Relaxed point defects in Cd5TeSe4 (P3m1)

Each is one defect in a periodic cell, named by the atoms that it adds and removes. Nearby atoms may have rearranged, and its site needn't be the most stable one. Unless it was free, the lattice is the bulk crystal's, which may come from another functional.

One interstitial As atom (AsCd40Se32Te8, charge -1), loosely relaxed in r2SCAN+rVV10:
81
Lattice="8.7477 0 0 4.3739 7.5757 0 0 0 35.7115" pbc="T T T"
Se 4.18 2.474 0.834
Se 8.553 2.478 0.844
Se 6.354 6.304 0.861
Se 10.763 6.311 0.872
Cd 4.153 2.463 3.444
Cd 8.52 2.454 3.451
Cd 6.356 6.265 3.473
Cd 10.739 6.258 3.483
Se 6.362 3.748 4.329
Se 10.735 3.74 4.33
Se 8.566 7.536 4.343
Se 12.939 7.535 4.358
Cd 6.496 3.815 6.944
Cd 10.872 3.814 6.946
Cd 4.313 0.029 6.959
Cd 8.69 0.03 6.972
Se 4.294 2.54 7.813
Se 8.667 2.544 7.816
Se 6.486 6.322 7.82
Se 10.857 6.323 7.815
Cd 4.301 2.507 10.443
Cd 8.671 2.509 10.446
Cd 10.861 6.294 10.444
Cd 6.487 6.294 10.45
Se 6.503 3.784 11.294
Se 10.879 3.784 11.288
Se 8.694 7.573 11.291
Se 13.064 7.574 11.292
Cd 0.043 0.053 13.933
Cd 4.429 0.053 13.93
Cd 2.239 3.842 13.924
Cd 6.612 3.837 13.934
Se 6.596 6.354 14.746
Se 4.407 2.564 14.764
Se 8.788 2.567 14.76
Se 10.968 6.348 14.773
Cd 4.399 2.541 17.417
Cd 8.8 2.548 17.414
Cd 6.602 6.329 17.396
Cd 10.969 6.308 17.43
Se 0.057 0.029 18.206
Se 4.423 0.026 18.231
Se 6.615 3.818 18.206
Se 2.245 3.81 18.287
Cd 0.135 0.089 20.864
Cd 4.472 0.081 20.894
Cd 6.713 3.879 20.863
Cd 2.359 3.866 20.972
Se 4.548 2.582 21.717
Se 8.868 2.591 21.688
Se 6.654 6.375 21.726
Se 11.049 6.414 21.659
Cd 11.128 6.499 24.318
Cd 4.607 2.502 24.399
Cd 8.734 2.558 24.35
Cd 6.669 6.268 24.392
Te 2.334 3.868 25.137
Te 8.87 7.572 25.483
Te 0.173 0.086 25.585
Te 6.702 3.84 25.685
Cd 2.663 3.898 27.892
Cd 8.308 7.475 28.338
Cd 8.195 0.222 28.362
Cd 7.842 4.025 28.438
Se 6.226 6.032 29.024
Se 10.572 6.095 29.027
Se 9.694 2.231 29.34
Se 6.396 2.089 29.37
As 3.928 2.242 29.375
Cd 7.974 2.27 31.635
Cd 6.439 6.157 31.618
Cd 10.762 6.046 31.664
Cd 3.668 2.412 31.964
Te 12.93 7.383 32.808
Te 8.588 7.412 32.882
Te 5.992 3.748 32.958
Te 10.22 3.685 32.997
Cd 12.942 7.561 35.599
Cd 6.402 3.791 35.686
Cd 10.779 3.806 35.696
Cd 8.569 7.526 35.655

One interstitial As atom (AsCd40Se32Te8, charge +1), loosely relaxed in r2SCAN+rVV10:
81
Lattice="8.7477 0 0 4.3739 7.5757 0 0 0 35.7115" pbc="T T T"
Cd 6.437 3.826 0.012
Cd 4.412 7.469 0.189
Cd 10.858 3.671 0.285
Se 4.326 2.425 0.834
Se 8.607 2.456 0.817
Se 10.879 6.222 0.816
Se 6.588 6.272 1.003
Cd 4.321 2.428 3.528
Cd 8.673 2.438 3.519
Cd 10.866 6.207 3.515
Cd 6.525 6.24 3.662
Se 2.139 3.697 4.307
Se 6.511 3.702 4.34
Se 13.055 7.505 4.32
Se 8.741 7.513 4.364
Cd 2.213 3.765 6.988
Cd 6.592 3.764 7.011
Cd 4.393 7.561 6.993
Cd 8.794 7.565 7.03
Se 4.385 2.505 7.807
Se 8.767 2.494 7.8
Se 6.575 6.288 7.783
Se 10.958 6.271 7.806
Cd 6.553 6.276 10.446
Cd 4.364 2.49 10.467
Cd 8.741 2.486 10.462
Cd 10.93 6.27 10.465
Se 2.193 3.761 11.277
Se 6.569 3.766 11.265
Se 4.384 7.549 11.265
Se 8.756 7.55 11.263
Cd 0.075 0.034 13.911
Cd 4.446 0.034 13.91
Cd 2.263 3.822 13.924
Cd 6.635 3.826 13.913
Se 4.437 2.544 14.74
Se 8.805 2.545 14.736
Se 6.619 6.336 14.742
Se 10.993 6.337 14.738
Cd 4.41 2.5 17.377
Cd 8.776 2.5 17.372
Cd 6.588 6.3 17.379
Cd 10.962 6.296 17.375
Se 2.234 3.78 18.198
Se 6.611 3.786 18.209
Se 4.415 7.57 18.226
Se 8.794 7.568 18.228
Cd 2.312 3.831 20.818
Cd 6.688 3.843 20.831
Cd 0.102 0.039 20.854
Cd 4.493 0.025 20.857
Se 4.487 2.554 21.666
Se 8.858 2.56 21.688
Se 6.65 6.344 21.709
Se 11.034 6.321 21.72
Cd 4.513 2.544 24.262
Cd 8.839 2.503 24.285
Cd 10.997 6.225 24.336
Cd 6.629 6.326 24.32
Te 0.055 0.009 25.442
Te 4.474 0.027 25.41
Te 2.317 3.705 25.5
Te 6.701 3.806 25.471
Cd 8.603 0.016 28.201
Cd 2.683 3.756 28.235
Cd 6.649 3.832 28.23
Cd 8.708 7.504 28.164
Se 10.881 6.183 29.019
Se 6.462 6.329 29.004
Se 4.696 2.311 29.348
Se 7.945 2.117 29.762
As 1.598 2.314 30.19
Cd 6.636 7.482 31.345
Cd 10.908 6.208 31.608
Cd 4.504 2.791 31.986
Te 10.619 3.597 32.525
Cd 7.767 2.067 32.691
Te 4.558 0.138 32.889
Te 6.446 4.439 32.991
Te 4.431 7.136 33.069
Cd 8.699 7.491 35.689

One interstitial As atom (AsCd40Se32Te8, atomic moments summing to 0.6 μB), relaxed in r2SCAN+rVV10:
81
Lattice="8.7477 0 0 4.3739 7.5757 0 0 0 35.7115" pbc="T T T"
Cd 10.784 3.823 0.08
Cd 8.615 7.533 0.078
Se 4.202 2.497 0.841
Se 8.573 2.491 0.86
Se 6.4 6.287 0.882
Se 10.826 6.33 0.91
Cd 4.165 2.46 3.479
Cd 8.53 2.453 3.497
Cd 6.369 6.243 3.519
Cd 10.762 6.258 3.544
Se 6.369 3.732 4.341
Se 10.745 3.733 4.327
Se 8.574 7.53 4.336
Se 12.962 7.533 4.364
Cd 4.299 0.015 6.971
Cd 8.68 0.019 6.996
Cd 6.482 3.801 6.975
Cd 10.86 3.799 6.962
Se 4.28 2.525 7.805
Se 8.657 2.533 7.81
Se 6.476 6.311 7.813
Se 10.845 6.311 7.801
Cd 4.273 2.493 10.44
Cd 8.648 2.497 10.444
Cd 6.463 6.283 10.449
Cd 10.839 6.281 10.437
Se 6.476 3.77 11.271
Se 10.854 3.772 11.27
Se 8.67 7.559 11.269
Se 13.039 7.562 11.274
Cd 4.399 0.045 13.901
Cd 8.767 0.047 13.908
Cd 6.585 3.828 13.903
Cd 10.959 3.832 13.9
Se 4.381 2.556 14.735
Se 8.758 2.559 14.741
Se 6.57 6.343 14.72
Se 10.941 6.341 14.735
Cd 4.374 2.527 17.369
Cd 8.759 2.529 17.378
Cd 6.576 6.304 17.353
Cd 10.938 6.3 17.371
Se 0.029 0.006 18.171
Se 4.396 0.013 18.194
Se 2.215 3.8 18.228
Se 6.582 3.801 18.198
Cd 0.137 0.069 20.796
Cd 4.487 0.092 20.822
Cd 6.699 3.883 20.831
Cd 2.346 3.881 20.868
Se 8.872 2.582 21.617
Se 11.047 6.411 21.647
Se 4.515 2.591 21.686
Se 6.673 6.388 21.687
Cd 8.811 2.527 24.23
Cd 4.507 2.498 24.316
Cd 6.7 6.368 24.317
Cd 11.113 6.471 24.269
Te 2.302 3.879 25.214
Te 6.697 3.838 25.415
Te 4.532 0.027 25.496
Te 0.176 0.077 25.506
Cd 2.507 3.889 27.943
Cd 7.333 3.801 28.121
Cd 0.075 0.002 28.34
Cd 4.427 0.01 28.322
Se 6.651 6.165 29.069
Se 11.003 6.229 29.062
Se 9.261 2.387 29.375
Se 5.957 2.122 29.559
As 3.517 2.22 29.59
Cd 6.554 6.098 31.699
Cd 10.989 6.186 31.704
Cd 7.99 2.366 31.782
Cd 3.475 2.245 32.284
Te 4.375 7.498 32.855
Te 5.9 3.723 32.961
Te 10.202 3.894 33.05
Te 8.7 7.315 32.986
Cd 6.432 3.793 35.702
Cd 13.005 7.569 35.678
